Relaxed structures from a DFT study of these cases:
- a 2-atom In cluster on hydroxylated α-Al2O3(0001), with 15.3 bridging OH per nm²
- a single In adatom on hydroxylated α-Al2O3(0001), with 15.3 bridging OH per nm²
- a 3-atom In cluster on hydroxylated α-Al2O3(0001), with 15.3 bridging OH per nm²
- a 4-atom In cluster on hydroxylated α-Al2O3(0001), with 15.3 bridging OH per nm²
- a 5-atom In cluster on hydroxylated α-Al2O3(0001), with 15.3 bridging OH per nm²
- a 6-atom In cluster on hydroxylated α-Al2O3(0001), with 15.3 bridging OH per nm²

They can include metastable forms and reference structures, such as a clean host or a free molecule. Learned potentials proposed many of the starting structures, and made any amorphous part.

A slab (Al49H21In4O84), relaxed in r2SCAN+rVV10 with the first 35 atoms held:
158
Lattice="12.5758 0 0 -6.2879 10.891 0 0 0 26" pbc="T T F"
Al 0.001 0 2
Al 8.085 1.556 2
Al 3.594 3.112 2
Al -0.897 4.668 2
Al 7.187 6.224 2
Al 2.696 7.78 2
Al -1.796 9.336 2
O 11.002 0.59 2.137
O 1.299 1.069 2.137
O 3.871 1.453 2.137
O 6.511 2.146 2.137
O 9.383 2.625 2.137
O -0.621 3.009 2.137
O 2.019 3.702 2.137
O 4.892 4.181 2.137
O 7.464 4.565 2.137
O -2.472 5.258 2.137
O 0.401 5.737 2.137
O 2.972 6.121 2.137
O 5.612 6.814 2.137
O -4.091 7.293 2.137
O -1.519 7.677 2.137
O 1.121 8.369 2.137
O 3.994 8.848 2.137
O 6.565 9.233 2.137
O -3.37 9.925 2.137
O -0.498 10.404 2.137
O 2.074 10.788 2.137
Al 5.39 1.038 3.002
Al 0.899 2.594 3.002
Al 8.984 4.149 3.002
Al 4.492 5.705 3.002
Al 0.001 7.261 3.002
Al -4.49 8.817 3.002
Al 3.594 10.373 3.002
Al 2.695 0.521 3.278
Al 10.78 2.075 3.279
Al 6.288 3.631 3.279
Al 1.798 5.185 3.278
Al -2.696 6.741 3.278
Al 5.392 8.299 3.278
Al 0.9 9.856 3.277
O 4.278 0.064 4.277
O 6.79 0.557 4.278
O 9.597 0.933 4.278
O -0.214 1.623 4.279
O 2.298 2.118 4.276
O 5.105 2.488 4.277
O 7.869 3.176 4.279
O 10.38 3.672 4.278
O 0.613 4.05 4.281
O 3.378 4.733 4.28
O 5.891 5.227 4.275
O 8.698 5.599 4.278
O -1.113 6.287 4.282
O 1.398 6.783 4.279
O 4.207 7.156 4.276
O 6.97 7.845 4.277
O -3.091 8.337 4.276
O -0.285 8.709 4.281
O 2.48 9.4 4.278
O 4.995 9.898 4.277
O -4.774 10.269 4.276
Al 2.699 7.778 5.142
Al -1.801 9.335 5.146
Al 0.006 0.004 5.158
Al 8.086 1.557 5.156
Al 3.595 3.11 5.157
Al -0.901 4.663 5.153
Al 7.185 6.222 5.154
Al 5.387 1.038 5.611
Al 0.898 2.596 5.615
Al 8.975 4.146 5.614
Al 4.494 5.701 5.61
Al -0.003 7.262 5.602
Al -4.496 8.82 5.607
Al 3.604 10.38 5.606
O 8.368 0.115 6.463
O 11.19 0.485 6.467
O 1.117 0.968 6.468
O 3.872 1.672 6.467
O 6.696 2.029 6.465
O 9.195 2.518 6.472
O -0.625 3.24 6.462
O 2.204 3.592 6.468
O 4.708 4.072 6.464
O 7.458 4.785 6.466
O -2.291 5.147 6.475
O 0.211 5.65 6.486
O 2.974 6.344 6.465
O 5.795 6.702 6.463
O 8.287 7.185 6.456
O -1.528 7.882 6.473
O 1.318 8.259 6.467
O 3.824 8.746 6.46
O 6.572 9.463 6.463
O -3.183 9.814 6.458
O -0.682 10.285 6.461
Al 2.701 0.517 7.402
Al 10.78 2.077 7.406
Al 6.288 3.622 7.4
Al 1.801 5.185 7.403
Al -2.744 6.728 7.385
Al 5.419 8.308 7.402
Al 0.911 9.858 7.357
Al -0.015 0.03 7.732
Al 8.06 1.57 7.733
Al 3.573 3.135 7.729
Al -0.914 4.685 7.721
Al 7.144 6.237 7.729
Al 2.751 7.794 7.696
Al -1.82 9.345 7.706
O -0.246 8.792 8.532
O 6.914 0.417 8.569
O 9.601 1.097 8.57
O -0.423 1.55 8.625
O 2.45 2.001 8.608
O 5.109 2.653 8.572
O 7.651 3.085 8.632
O -2.045 3.572 8.611
O 0.626 4.242 8.56
O 3.169 4.673 8.61
O 6.021 5.107 8.605
O 8.683 5.767 8.574
H -0.796 6.999 8.586
H 0.814 7.251 8.649
O 4.256 7.324 8.555
O 6.777 7.771 8.618
O -2.957 8.226 8.575
H 7.534 8.38 8.644
O 2.298 9.316 8.625
O 5.135 9.79 8.595
H 3.037 9.957 8.629
O -4.761 10.441 8.57
O -2.198 10.852 8.628
H 4.834 0.588 8.655
H 0.327 2.166 8.666
H 8.403 3.7 8.677
H 3.927 5.281 8.654
O -1.354 6.211 8.657
O 1.618 6.709 8.651
H 7.118 0.237 9.496
H 9.759 1.291 9.496
H 2.794 1.755 9.471
H 5.277 2.882 9.487
H -1.7 3.319 9.473
H 0.775 4.414 9.501
H 6.371 4.853 9.463
H 8.839 6.002 9.492
H 4.372 7.498 9.494
H -2.781 8.052 9.508
H -0.067 9.037 9.456
H 5.436 9.531 9.47
H -4.602 10.667 9.488
In 1.946 6.262 11.077
In 2.049 9.181 11.237
In -1.01 6.264 11.285
In -0.973 9.275 11.761

A slab (Al49H21In4O84), relaxed in r2SCAN+rVV10 with the first 35 atoms held:
158
Lattice="12.5758 0 0 -6.2879 10.891 0 0 0 26" pbc="T T F"
Al 0.001 0 2
Al 8.085 1.556 2
Al 3.594 3.112 2
Al -0.897 4.668 2
Al 7.187 6.224 2
Al 2.696 7.78 2
Al -1.796 9.336 2
O 11.002 0.59 2.137
O 1.299 1.069 2.137
O 3.871 1.453 2.137
O 6.511 2.146 2.137
O 9.383 2.625 2.137
O -0.621 3.009 2.137
O 2.019 3.702 2.137
O 4.892 4.181 2.137
O 7.464 4.565 2.137
O -2.472 5.258 2.137
O 0.401 5.737 2.137
O 2.972 6.121 2.137
O 5.612 6.814 2.137
O -4.091 7.293 2.137
O -1.519 7.677 2.137
O 1.121 8.369 2.137
O 3.994 8.848 2.137
O 6.565 9.233 2.137
O -3.37 9.925 2.137
O -0.498 10.404 2.137
O 2.074 10.788 2.137
Al 5.39 1.038 3.002
Al 0.899 2.594 3.002
Al 8.984 4.149 3.002
Al 4.492 5.705 3.002
Al 0.001 7.261 3.002
Al -4.49 8.817 3.002
Al 3.594 10.373 3.002
Al 2.696 0.517 3.277
Al 10.779 2.074 3.278
Al 6.291 3.631 3.278
Al 1.796 5.19 3.277
Al -2.694 6.743 3.278
Al 5.391 8.298 3.279
Al 0.899 9.854 3.28
O 4.274 0.067 4.281
O 6.788 0.56 4.277
O 9.598 0.931 4.279
O -0.216 1.621 4.279
O 2.295 2.119 4.279
O 5.104 2.489 4.276
O 7.871 3.174 4.278
O 10.387 3.669 4.278
O 0.611 4.044 4.279
O 3.377 4.733 4.276
O 5.892 5.226 4.275
O 8.7 5.598 4.277
O -1.113 6.291 4.277
O 1.4 6.784 4.278
O 4.207 7.156 4.278
O 6.973 7.84 4.279
O -3.092 8.34 4.276
O -0.286 8.714 4.278
O 2.481 9.4 4.279
O 4.992 9.895 4.277
O -4.778 10.268 4.277
Al 3.595 3.115 5.138
Al 6.286 10.888 5.147
Al 8.086 1.553 5.157
Al -0.899 4.673 5.15
Al 7.192 6.216 5.156
Al 2.696 7.781 5.157
Al -1.796 9.334 5.158
Al 5.388 1.038 5.612
Al 0.897 2.596 5.602
Al 8.985 4.145 5.613
Al 4.496 5.709 5.604
Al -0.003 7.272 5.612
Al -4.493 8.806 5.61
Al 3.588 10.369 5.614
O 8.361 0.12 6.469
O 11.184 0.471 6.477
O 1.099 0.959 6.463
O 3.852 1.681 6.458
O 6.694 2.032 6.466
O 9.202 2.514 6.466
O -0.608 3.216 6.484
O 2.195 3.617 6.471
O 4.71 4.074 6.458
O 7.467 4.781 6.465
O -2.279 5.14 6.46
O 0.214 5.632 6.461
O 2.98 6.348 6.46
O 5.802 6.691 6.466
O 8.305 7.18 6.468
O -1.519 7.904 6.468
O 1.307 8.265 6.465
O 3.812 8.74 6.47
O 6.557 9.439 6.459
O -3.192 9.811 6.464
O -0.691 10.305 6.473
Al 2.682 0.51 7.375
Al 10.776 2.066 7.404
Al 6.3 3.621 7.403
Al 1.8 5.239 7.381
Al -2.683 6.738 7.397
Al 5.391 8.267 7.403
Al 0.896 9.857 7.405
Al 8.071 1.571 7.73
Al 3.597 3.138 7.684
Al -0.907 4.673 7.716
Al 7.178 6.228 7.729
Al 2.681 7.819 7.735
Al -1.826 9.37 7.736
Al 6.25 10.843 7.709
H 0.468 1.92 8.543
O 2.339 2.088 8.53
O 4.033 0.022 8.616
O 6.932 0.453 8.605
O 9.617 1.105 8.586
O 5.099 2.643 8.559
O 7.664 3.092 8.624
O -2.026 3.545 8.587
O 3.208 4.658 8.628
O 6.032 5.105 8.595
H 3.956 5.288 8.617
O 8.722 5.759 8.567
O -1.301 6.197 8.615
O 1.536 6.693 8.566
H -0.553 6.818 8.644
O 4.214 7.301 8.564
O 6.768 7.747 8.625
O -2.944 8.224 8.61
O -0.288 8.897 8.576
O 2.269 9.33 8.632
O 5.13 9.747 8.613
O -4.768 10.449 8.552
H 4.783 0.64 8.66
O -0.392 1.487 8.651
H 1.068 3.44 8.688
H 8.406 3.72 8.657
O 0.649 4.313 8.651
H 7.526 8.354 8.66
H 3.014 9.953 8.677
H 7.271 0.197 9.466
H 9.751 1.364 9.502
H 2.53 1.915 9.465
H 5.248 2.814 9.494
H -1.798 3.373 9.513
H 6.331 4.847 9.472
H 8.887 5.974 9.486
H 1.735 6.445 9.479
H 4.374 7.491 9.49
H -2.586 7.963 9.463
H -0.108 9.104 9.494
H 5.474 9.496 9.475
H -4.589 10.567 9.49
In 0.244 4.578 11.142
In 3.15 4.353 11.208
In -0.103 1.631 11.294
In 2.901 1.388 11.869

A slab (Al49H21In4O84), relaxed in r2SCAN+rVV10 with the first 35 atoms held:
158
Lattice="12.5758 0 0 -6.2879 10.891 0 0 0 26" pbc="T T F"
Al 0.001 0 2
Al 8.085 1.556 2
Al 3.594 3.112 2
Al -0.897 4.668 2
Al 7.187 6.224 2
Al 2.696 7.78 2
Al -1.796 9.336 2
O 11.002 0.59 2.137
O 1.299 1.069 2.137
O 3.871 1.453 2.137
O 6.511 2.146 2.137
O 9.383 2.625 2.137
O -0.621 3.009 2.137
O 2.019 3.702 2.137
O 4.892 4.181 2.137
O 7.464 4.565 2.137
O -2.472 5.258 2.137
O 0.401 5.737 2.137
O 2.972 6.121 2.137
O 5.612 6.814 2.137
O -4.091 7.293 2.137
O -1.519 7.677 2.137
O 1.121 8.369 2.137
O 3.994 8.848 2.137
O 6.565 9.233 2.137
O -3.37 9.925 2.137
O -0.498 10.404 2.137
O 2.074 10.788 2.137
Al 5.39 1.038 3.002
Al 0.899 2.594 3.002
Al 8.984 4.149 3.002
Al 4.492 5.705 3.002
Al 0.001 7.261 3.002
Al -4.49 8.817 3.002
Al 3.594 10.373 3.002
Al 2.696 0.518 3.279
Al 10.78 2.075 3.279
Al 6.289 3.628 3.277
Al 1.796 5.187 3.278
Al -2.692 6.742 3.277
Al 5.389 8.301 3.278
Al 0.898 9.854 3.278
O 4.277 0.061 4.279
O 6.789 0.56 4.276
O 9.595 0.935 4.277
O -0.214 1.621 4.279
O 2.297 2.116 4.277
O 5.104 2.489 4.278
O 7.867 3.178 4.281
O 10.382 3.672 4.277
O 0.616 4.043 4.279
O 3.377 4.733 4.28
O 5.888 5.23 4.28
O 8.698 5.6 4.276
O -1.112 6.286 4.278
O 1.404 6.781 4.278
O 4.205 7.155 4.28
O 6.969 7.844 4.278
O -3.092 8.338 4.276
O -0.283 8.71 4.276
O 2.481 9.403 4.276
O 4.994 9.896 4.278
O -4.775 10.268 4.278
Al 3.592 3.109 5.147
Al 7.189 6.226 5.137
Al 2.693 7.786 5.15
Al 0.001 0.002 5.157
Al 8.085 1.554 5.157
Al -0.897 4.665 5.157
Al -1.791 9.328 5.156
Al 5.388 1.027 5.609
Al 0.893 2.591 5.614
Al 8.983 4.149 5.611
Al 4.489 5.708 5.603
Al 0.002 7.257 5.613
Al -4.488 8.821 5.605
Al 3.591 10.383 5.612
O 8.363 0.125 6.467
O 11.188 0.486 6.464
O 1.117 0.961 6.47
O 3.863 1.662 6.459
O 6.69 2.032 6.462
O 9.19 2.525 6.472
O -0.621 3.232 6.468
O 2.202 3.585 6.478
O 4.694 4.072 6.466
O 7.449 4.793 6.457
O -2.289 5.144 6.466
O 0.218 5.626 6.465
O 2.983 6.328 6.483
O 5.787 6.726 6.476
O 8.302 7.186 6.46
O -1.516 7.894 6.465
O 1.314 8.252 6.458
O 3.807 8.743 6.462
O 6.572 9.46 6.462
O -3.182 9.803 6.466
O -0.679 10.292 6.467
Al 2.697 0.489 7.402
Al 10.777 2.078 7.404
Al 6.277 3.622 7.369
Al 1.793 5.179 7.404
Al -2.683 6.733 7.402
Al 5.392 8.35 7.385
Al 0.909 9.85 7.395
Al -0.013 0.04 7.735
Al 8.056 1.588 7.734
Al 3.555 3.067 7.711
Al -0.912 4.683 7.73
Al 7.19 6.252 7.683
Al 2.686 7.784 7.715
Al -1.806 9.341 7.73
O 5.115 2.67 8.55
O 5.949 5.191 8.546
O 6.937 0.444 8.609
O 9.593 1.117 8.575
O -0.426 1.552 8.631
O 2.436 1.969 8.613
O 7.628 3.133 8.613
O -2.051 3.565 8.604
O 0.635 4.219 8.586
H 4.068 5.03 8.56
O 8.691 5.756 8.561
O -1.319 6.205 8.623
O 1.56 6.659 8.579
O 6.795 7.768 8.631
O -2.952 8.217 8.595
H 7.542 8.4 8.627
O -0.261 8.871 8.566
O 2.29 9.309 8.613
O 5.127 9.808 8.565
H 3.039 9.93 8.641
O -4.768 10.413 8.564
O -2.214 10.86 8.625
H 4.833 0.575 8.657
H 0.319 2.175 8.676
H 8.383 3.746 8.657
O 3.204 4.602 8.655
H 4.654 6.561 8.731
H -0.577 6.831 8.655
O 4.238 7.431 8.656
H 6.236 4.96 9.438
H 7.294 0.182 9.462
H 9.773 1.319 9.493
H 2.777 1.718 9.475
H 5.294 2.774 9.488
H -1.713 3.308 9.466
H 0.769 4.473 9.504
H 8.841 5.935 9.493
H 1.759 6.5 9.514
H -2.649 7.961 9.471
H -0.093 9.083 9.485
H 5.317 9.566 9.481
H -4.611 10.604 9.49
In 3.75 7.757 11.147
In 6.655 7.488 11.215
In 3.349 4.816 11.287
In 6.318 4.542 11.888

A slab (Al49H21In4O84), relaxed in r2SCAN+rVV10 with the first 35 atoms held:
158
Lattice="12.5758 0 0 -6.2879 10.891 0 0 0 26" pbc="T T F"
Al 0.001 0 2
Al 8.085 1.556 2
Al 3.594 3.112 2
Al -0.897 4.668 2
Al 7.187 6.224 2
Al 2.696 7.78 2
Al -1.796 9.336 2
O 11.002 0.59 2.137
O 1.299 1.069 2.137
O 3.871 1.453 2.137
O 6.511 2.146 2.137
O 9.383 2.625 2.137
O -0.621 3.009 2.137
O 2.019 3.702 2.137
O 4.892 4.181 2.137
O 7.464 4.565 2.137
O -2.472 5.258 2.137
O 0.401 5.737 2.137
O 2.972 6.121 2.137
O 5.612 6.814 2.137
O -4.091 7.293 2.137
O -1.519 7.677 2.137
O 1.121 8.369 2.137
O 3.994 8.848 2.137
O 6.565 9.233 2.137
O -3.37 9.925 2.137
O -0.498 10.404 2.137
O 2.074 10.788 2.137
Al 5.39 1.038 3.002
Al 0.899 2.594 3.002
Al 8.984 4.149 3.002
Al 4.492 5.705 3.002
Al 0.001 7.261 3.002
Al -4.49 8.817 3.002
Al 3.594 10.373 3.002
Al 2.695 0.519 3.278
Al 10.78 2.075 3.28
Al 6.289 3.631 3.278
Al 1.797 5.185 3.279
Al -2.694 6.742 3.279
Al 5.392 8.298 3.278
Al 0.897 9.855 3.277
O 4.275 0.065 4.276
O 6.791 0.559 4.278
O 9.594 0.931 4.281
O -0.217 1.62 4.28
O 2.297 2.116 4.277
O 5.105 2.489 4.277
O 7.87 3.177 4.278
O 10.383 3.671 4.279
O 0.614 4.045 4.278
O 3.378 4.732 4.279
O 5.892 5.227 4.276
O 8.7 5.6 4.278
O -1.113 6.288 4.281
O 1.399 6.786 4.279
O 4.208 7.157 4.277
O 6.971 7.843 4.279
O -3.091 8.339 4.275
O -0.282 8.712 4.28
O 2.478 9.4 4.28
O 4.991 9.894 4.279
O -4.777 10.267 4.277
Al 2.698 7.778 5.139
Al -1.799 9.334 5.149
Al 0.002 -0.001 5.156
Al 8.084 1.558 5.154
Al 3.593 3.11 5.154
Al -0.896 4.666 5.157
Al 7.19 6.221 5.154
Al 5.386 1.043 5.606
Al 0.896 2.593 5.612
Al 8.983 4.149 5.612
Al 4.494 5.702 5.608
Al -0.003 7.262 5.613
Al -4.495 8.815 5.611
Al 3.593 10.374 5.606
O 8.361 0.108 6.477
O 11.183 0.475 6.471
O 1.111 0.963 6.466
O 3.87 1.676 6.465
O 6.698 2.035 6.46
O 9.198 2.515 6.469
O -0.619 3.233 6.468
O 2.201 3.588 6.469
O 4.705 4.075 6.466
O 7.465 4.785 6.465
O -2.287 5.144 6.47
O 0.216 5.635 6.47
O 2.965 6.338 6.451
O 5.8 6.698 6.463
O 8.302 7.187 6.467
O -1.519 7.9 6.466
O 1.308 8.266 6.487
O 3.807 8.742 6.469
O 6.564 9.455 6.465
O -3.19 9.81 6.467
O -0.693 10.3 6.454
Al 2.694 0.516 7.392
Al 10.786 2.072 7.397
Al 6.29 3.627 7.392
Al 1.794 5.178 7.397
Al -2.692 6.739 7.397
Al 5.405 8.293 7.396
Al 0.869 9.865 7.375
Al 12.556 0.018 7.728
Al 8.069 1.578 7.728
Al 3.57 3.13 7.724
Al -0.921 4.687 7.73
Al 7.169 6.24 7.724
Al 2.698 7.763 7.688
Al -1.824 9.351 7.718
O 4.23 7.315 8.543
H 3.104 9.966 8.547
O 6.925 0.446 8.565
H 4.815 0.609 8.634
O 9.606 1.088 8.571
O -0.421 1.539 8.629
O 2.443 1.998 8.607
O 5.111 2.656 8.572
O 7.66 3.094 8.63
O -2.048 3.55 8.608
O 0.621 4.225 8.579
O 3.169 4.655 8.622
O 6.039 5.11 8.609
H 3.924 5.267 8.649
O 8.707 5.765 8.572
O -1.322 6.208 8.629
O 1.561 6.688 8.613
O 6.768 7.763 8.625
O -2.938 8.222 8.616
O -0.269 8.901 8.576
O 2.353 9.336 8.639
O 5.128 9.779 8.601
O -4.768 10.43 8.567
O -2.218 10.876 8.622
H 0.334 2.15 8.661
H 8.411 3.711 8.664
H -0.568 6.821 8.675
H 7.519 8.379 8.662
H 2.818 1.724 9.447
H 6.42 4.838 9.447
H 7.059 0.292 9.51
H 9.757 1.328 9.487
H 5.269 2.921 9.478
H -1.677 3.279 9.451
H 0.779 4.481 9.488
H 8.871 6.021 9.48
H 1.914 6.41 9.466
H 4.392 7.448 9.482
H -2.549 7.947 9.451
H -0.211 9.197 9.494
H 5.453 9.502 9.463
H -4.603 10.665 9.48
In 2.205 9.104 10.857
In 3.506 7.105 12.421
In 0.056 10.159 12.394
In 1.477 8.299 13.975

A slab (Al49H21In4O84), relaxed in r2SCAN+rVV10 with the first 35 atoms held:
158
Lattice="12.5758 0 0 -6.2879 10.891 0 0 0 26" pbc="T T F"
Al 0.001 0 2
Al 8.085 1.556 2
Al 3.594 3.112 2
Al -0.897 4.668 2
Al 7.187 6.224 2
Al 2.696 7.78 2
Al -1.796 9.336 2
O 11.002 0.59 2.137
O 1.299 1.069 2.137
O 3.871 1.453 2.137
O 6.511 2.146 2.137
O 9.383 2.625 2.137
O -0.621 3.009 2.137
O 2.019 3.702 2.137
O 4.892 4.181 2.137
O 7.464 4.565 2.137
O -2.472 5.258 2.137
O 0.401 5.737 2.137
O 2.972 6.121 2.137
O 5.612 6.814 2.137
O -4.091 7.293 2.137
O -1.519 7.677 2.137
O 1.121 8.369 2.137
O 3.994 8.848 2.137
O 6.565 9.233 2.137
O -3.37 9.925 2.137
O -0.498 10.404 2.137
O 2.074 10.788 2.137
Al 5.39 1.038 3.002
Al 0.899 2.594 3.002
Al 8.984 4.149 3.002
Al 4.492 5.705 3.002
Al 0.001 7.261 3.002
Al -4.49 8.817 3.002
Al 3.594 10.373 3.002
Al 2.695 0.521 3.282
Al 10.78 2.075 3.283
Al 6.289 3.631 3.283
Al 1.798 5.185 3.282
Al -2.696 6.741 3.281
Al 5.392 8.299 3.281
Al 0.9 9.856 3.28
O 4.277 0.065 4.279
O 6.79 0.556 4.28
O 9.597 0.933 4.28
O -0.215 1.624 4.281
O 2.298 2.117 4.278
O 5.106 2.487 4.279
O 7.869 3.176 4.281
O 10.38 3.671 4.279
O 0.614 4.05 4.282
O 3.377 4.733 4.282
O 5.89 5.226 4.277
O 8.699 5.599 4.28
O -1.113 6.288 4.283
O 1.398 6.782 4.279
O 4.208 7.156 4.277
O 6.97 7.846 4.278
O -3.091 8.336 4.277
O -0.284 8.709 4.282
O 2.48 9.4 4.279
O 4.994 9.898 4.279
O -4.774 10.269 4.278
Al 2.699 7.778 5.139
Al -1.801 9.335 5.144
Al 0.005 0.004 5.158
Al 8.086 1.556 5.156
Al 3.594 3.11 5.157
Al -0.901 4.663 5.151
Al 7.185 6.222 5.153
Al 5.386 1.039 5.613
Al 0.897 2.596 5.618
Al 8.975 4.145 5.618
Al 4.494 5.7 5.613
Al -0.003 7.262 5.603
Al -4.497 8.821 5.61
Al 3.604 10.38 5.609
O 8.366 0.114 6.463
O 11.19 0.485 6.468
O 1.118 0.966 6.469
O 3.87 1.672 6.469
O 6.697 2.029 6.464
O 9.196 2.517 6.473
O -0.626 3.241 6.463
O 2.203 3.593 6.469
O 4.707 4.07 6.466
O 7.457 4.785 6.467
O -2.291 5.149 6.474
O 0.212 5.65 6.486
O 2.973 6.344 6.464
O 5.795 6.703 6.463
O 8.286 7.184 6.455
O -1.529 7.881 6.472
O 1.319 8.26 6.464
O 3.822 8.746 6.461
O 6.569 9.463 6.464
O -3.182 9.815 6.458
O -0.683 10.284 6.46
Al 2.701 0.517 7.403
Al 10.78 2.077 7.407
Al 6.288 3.622 7.4
Al 1.8 5.184 7.402
Al -2.747 6.728 7.382
Al 5.419 8.307 7.403
Al 0.909 9.858 7.354
Al -0.015 0.03 7.733
Al 8.059 1.57 7.736
Al 3.572 3.135 7.732
Al -0.914 4.683 7.719
Al 7.143 6.236 7.73
Al 2.751 7.793 7.693
Al -1.82 9.344 7.705
O -0.243 8.786 8.525
O 6.912 0.415 8.564
O 9.601 1.098 8.571
O -0.425 1.55 8.625
O 2.45 2 8.607
O 5.109 2.652 8.572
O 7.649 3.085 8.632
O -2.047 3.575 8.61
O 0.624 4.243 8.562
O 3.168 4.674 8.612
O 6.02 5.107 8.604
O 8.684 5.769 8.573
O 1.615 6.71 8.646
H -0.795 7.006 8.565
H 0.809 7.247 8.632
O 4.253 7.324 8.557
O 6.776 7.77 8.617
O -2.958 8.226 8.571
H 7.53 8.382 8.641
O 2.298 9.316 8.626
O 5.134 9.791 8.593
H 3.036 9.959 8.625
O -4.761 10.441 8.57
O -2.196 10.849 8.63
H 4.834 0.588 8.652
H 0.324 2.168 8.668
H 8.402 3.699 8.677
H 3.928 5.28 8.655
O -1.348 6.216 8.656
H 7.092 0.241 9.497
H 9.758 1.275 9.499
H 2.774 1.761 9.478
H 5.282 2.864 9.489
H -1.718 3.327 9.479
H 0.763 4.423 9.502
H 6.355 4.858 9.469
H 8.84 5.997 9.492
H 4.364 7.502 9.495
H -2.804 8.057 9.508
H -0.042 8.983 9.459
H 5.417 9.54 9.476
H -4.597 10.65 9.49
In 1.905 6.298 11.063
In -1.056 6.312 11.24
In 2.025 9.221 11.208
In -1.044 9.358 11.668

A slab (Al49H21In4O84), relaxed in r2SCAN+rVV10 with the first 35 atoms held:
158
Lattice="12.5758 0 0 -6.2879 10.891 0 0 0 26" pbc="T T F"
Al 0.001 0 2
Al 8.085 1.556 2
Al 3.594 3.112 2
Al -0.897 4.668 2
Al 7.187 6.224 2
Al 2.696 7.78 2
Al -1.796 9.336 2
O 11.002 0.59 2.137
O 1.299 1.069 2.137
O 3.871 1.453 2.137
O 6.511 2.146 2.137
O 9.383 2.625 2.137
O -0.621 3.009 2.137
O 2.019 3.702 2.137
O 4.892 4.181 2.137
O 7.464 4.565 2.137
O -2.472 5.258 2.137
O 0.401 5.737 2.137
O 2.972 6.121 2.137
O 5.612 6.814 2.137
O -4.091 7.293 2.137
O -1.519 7.677 2.137
O 1.121 8.369 2.137
O 3.994 8.848 2.137
O 6.565 9.233 2.137
O -3.37 9.925 2.137
O -0.498 10.404 2.137
O 2.074 10.788 2.137
Al 5.39 1.038 3.002
Al 0.899 2.594 3.002
Al 8.984 4.149 3.002
Al 4.492 5.705 3.002
Al 0.001 7.261 3.002
Al -4.49 8.817 3.002
Al 3.594 10.373 3.002
Al 2.694 0.522 3.279
Al 10.78 2.075 3.282
Al 6.289 3.63 3.282
Al 1.797 5.187 3.283
Al -2.694 6.74 3.28
Al 5.389 8.298 3.281
Al 0.901 9.854 3.281
O 4.276 0.068 4.276
O 6.79 0.557 4.277
O 9.6 0.93 4.278
O -0.216 1.625 4.279
O 2.298 2.116 4.278
O 5.108 2.488 4.279
O 7.871 3.174 4.281
O 10.382 3.672 4.278
O 0.613 4.047 4.28
O 3.379 4.734 4.281
O 5.89 5.226 4.278
O 8.698 5.6 4.278
O -1.117 6.291 4.284
O 1.397 6.782 4.28
O 4.208 7.154 4.28
O 6.969 7.845 4.28
O -3.096 8.341 4.28
O -0.285 8.712 4.278
O 2.481 9.398 4.28
O 4.997 9.892 4.28
O -4.777 10.267 4.279
Al -0.001 0.006 5.148
Al 7.185 6.221 5.144
Al -1.795 9.34 5.135
Al 8.091 1.55 5.155
Al 3.595 3.113 5.156
Al -0.899 4.667 5.159
Al 2.695 7.776 5.156
Al 5.396 1.041 5.606
Al 0.895 2.606 5.615
Al 8.982 4.139 5.613
Al 4.485 5.702 5.617
Al -0.003 7.262 5.615
Al -4.493 8.82 5.602
Al 3.595 10.368 5.616
O 8.364 0.114 6.464
O 11.196 0.473 6.461
O 1.112 0.964 6.459
O 3.878 1.681 6.46
O 6.702 2.023 6.465
O 9.204 2.512 6.467
O -0.623 3.238 6.468
O 2.207 3.599 6.464
O 4.71 4.071 6.47
O 7.453 4.771 6.458
O -2.293 5.147 6.465
O 0.206 5.637 6.474
O 2.97 6.344 6.468
O 5.794 6.695 6.475
O 8.285 7.18 6.46
O -1.541 7.905 6.46
O 1.305 8.256 6.466
O 3.813 8.736 6.466
O 6.577 9.439 6.483
O -3.192 9.845 6.465
O -0.679 10.296 6.458
Al 2.698 0.573 7.374
Al 10.792 2.071 7.398
Al 6.29 3.598 7.402
Al 1.793 5.19 7.406
Al -2.711 6.735 7.379
Al 5.386 8.289 7.401
Al 0.912 9.844 7.402
Al 12.566 0.006 7.716
Al 8.077 1.56 7.729
Al 3.579 3.153 7.737
Al -0.928 4.704 7.739
Al 7.147 6.171 7.706
Al 2.682 7.795 7.731
Al -1.791 9.361 7.68
H 7.654 8.148 8.513
O -3.065 8.321 8.517
O 6.929 0.436 8.593
H 4.858 0.621 8.61
O 9.62 1.091 8.568
O -0.401 1.528 8.616
O 2.436 2.022 8.567
H 0.346 2.151 8.644
O 5.112 2.632 8.563
O 7.667 3.079 8.624
O -2.046 3.557 8.611
O 0.61 4.23 8.576
O 3.165 4.662 8.632
O 6.027 5.079 8.611
O 8.704 5.781 8.551
O -1.358 6.249 8.62
O 1.541 6.679 8.603
O 4.229 7.329 8.585
O 6.8 7.71 8.647
O -0.291 8.865 8.557
O 2.274 9.315 8.623
O 5.163 9.766 8.59
O -4.737 10.531 8.643
O -2.177 10.88 8.629
H 8.422 3.687 8.66
H 3.909 5.286 8.68
H -0.608 6.868 8.656
H -4.318 9.656 8.651
H 3.014 9.943 8.66
H 7.215 0.183 9.474
H 9.78 1.306 9.487
H 2.637 1.772 9.478
H 5.274 2.817 9.49
H -1.701 3.303 9.47
H 0.796 4.42 9.496
H 6.364 4.832 9.477
H 8.877 5.898 9.491
H 1.862 6.428 9.472
H 4.364 7.582 9.502
H -2.966 8.211 9.479
H -0.143 9.027 9.494
H 5.4 9.589 9.511
In -5.074 10.73 11.123
In -2.171 10.541 11.171
In 7.183 7.777 11.255
In -2.315 7.517 11.714
